Relaxed structures: Zn0.5625Cd0.4375Te/MgTe on Zn0.1875Cd0.8125Te(001)

Each layer is strained to the substrate's lattice, and an alloy is one quasirandom cell.

Bulk Zn0.5625Cd0.4375Te, strained in its (001) plane (7 Cd, 16 Te and 9 Zn atoms), relaxed in r2SCAN+rVV10:
32
Lattice="9.1146 0 0 0 9.1146 0 0 0 12.125" pbc="T T T"
Zn 0.035 0.033 0.687
Zn 4.521 0.038 0.686
Zn 0.041 4.517 0.708
Cd 4.522 4.518 0.707
Te 6.834 0.002 2.029
Te 2.278 0.11 2.147
Te 6.942 4.558 2.179
Te 2.177 4.443 2.299
Zn 2.257 2.216 3.757
Cd 6.848 2.221 3.764
Cd 2.265 6.889 3.752
Cd 6.852 6.896 3.759
Te 0.11 2.158 5.307
Te 4.441 2.172 5.278
Te 0.002 6.947 5.428
Te 4.557 6.944 5.401
Zn 0.035 0.035 6.889
Zn 4.516 0.04 6.881
Cd 0.043 4.515 6.873
Cd 4.515 4.518 6.865
Te 6.843 0.117 8.258
Te 2.265 0.007 8.376
Te 6.835 4.448 8.455
Te 2.281 4.564 8.575
Zn 2.259 2.229 9.885
Zn 6.86 2.222 9.875
Zn 2.257 6.899 9.893
Cd 6.862 6.899 9.878
Te 4.56 2.169 11.253
Te 0.002 2.266 11.339
Te 4.45 6.943 11.366
Te 0.112 6.841 11.452

A superlattice of the two layers (11 Cd, 24 Mg, 48 Te and 13 Zn atoms), relaxed in r2SCAN:
96
Lattice="9.1146 0 0 0 9.1146 0 0 0 37.5632" pbc="T T T"
Zn 0.023 0.022 0.602
Zn 4.535 0.024 0.602
Zn 0.025 4.534 0.686
Cd 4.532 4.541 0.661
Te 6.834 0.005 1.983
Te 2.28 0.083 2.064
Te 2.182 4.454 2.249
Te 6.934 4.559 2.166
Zn 2.256 2.198 3.684
Cd 6.843 2.214 3.734
Cd 2.264 6.892 3.717
Cd 6.849 6.908 3.729
Te 4.428 2.165 5.236
Te 0.118 2.151 5.262
Te 0.003 6.941 5.4
Te 4.553 6.94 5.374
Zn 4.512 0.038 6.85
Cd 0.047 4.503 6.846
Cd 4.507 4.508 6.837
Zn 0.035 0.033 6.856
Te 6.841 0.114 8.226
Te 2.262 0.011 8.349
Te 6.832 4.441 8.434
Te 2.279 4.567 8.562
Zn 2.257 2.226 9.871
Zn 6.858 2.208 9.858
Zn 2.254 6.916 9.879
Cd 6.858 6.901 9.856
Te 4.559 2.151 11.244
Te 0 2.247 11.324
Te 0.107 6.859 11.438
Te 4.448 6.959 11.36
Zn 0.033 0.035 12.839
Zn 4.519 0.039 12.84
Zn 0.038 4.516 12.787
Cd 4.518 4.516 12.795
Te 6.834 0.006 14.195
Te 6.944 4.554 14.247
Te 2.274 0.12 14.32
Te 2.17 4.437 14.374
Zn 2.249 2.259 15.906
Cd 6.852 2.26 15.891
Cd 2.257 6.854 15.863
Cd 6.858 6.857 15.871
Te 4.452 2.284 17.416
Te 0.095 2.262 17.471
Te 4.557 6.832 17.506
Te 0 6.846 17.558
Mg 0.017 0.021 19.118
Mg 4.538 0.025 19.062
Mg 0.018 4.531 19.083
Mg 4.538 4.534 19.062
Te 2.294 0.004 20.711
Te 6.82 0.02 20.668
Te 6.83 4.536 20.654
Te 2.285 4.552 20.697
Mg 2.284 2.282 22.304
Mg 6.833 2.282 22.29
Mg 2.284 6.832 22.293
Mg 6.832 6.832 22.25
Te 4.563 2.282 23.9
Te 9.112 2.281 23.893
Te 4.57 6.834 23.882
Te 9.104 6.835 23.875
Mg 4.562 4.563 25.493
Mg 9.114 4.563 25.49
Mg -0.001 9.111 25.487
Mg 4.562 9.111 25.49
Te 2.281 0 27.092
Te 6.838 0.001 27.096
Te 2.281 4.56 27.092
Te 6.837 4.559 27.096
Mg 2.285 2.281 28.699
Mg 6.834 2.281 28.699
Mg 2.285 6.836 28.697
Mg 6.834 6.836 28.697
Te 0.001 2.289 30.297
Te 4.562 2.281 30.315
Te 0.001 6.828 30.29
Te 4.561 6.837 30.309
Mg 4.565 4.562 31.92
Mg 9.112 4.562 31.911
Mg 4.565 9.112 31.919
Mg 9.113 9.112 31.878
Te 2.277 4.565 33.515
Te 6.843 4.574 33.535
Te 2.26 9.11 33.489
Te 6.861 9.101 33.51
Mg 2.252 2.27 35.09
Mg 6.867 2.27 35.1
Mg 2.253 6.848 35.114
Mg 6.871 6.848 35.158
Te 4.555 2.189 36.637
Te 0.007 2.301 36.745
Te 4.539 6.932 36.687
Te 0.028 6.815 36.797
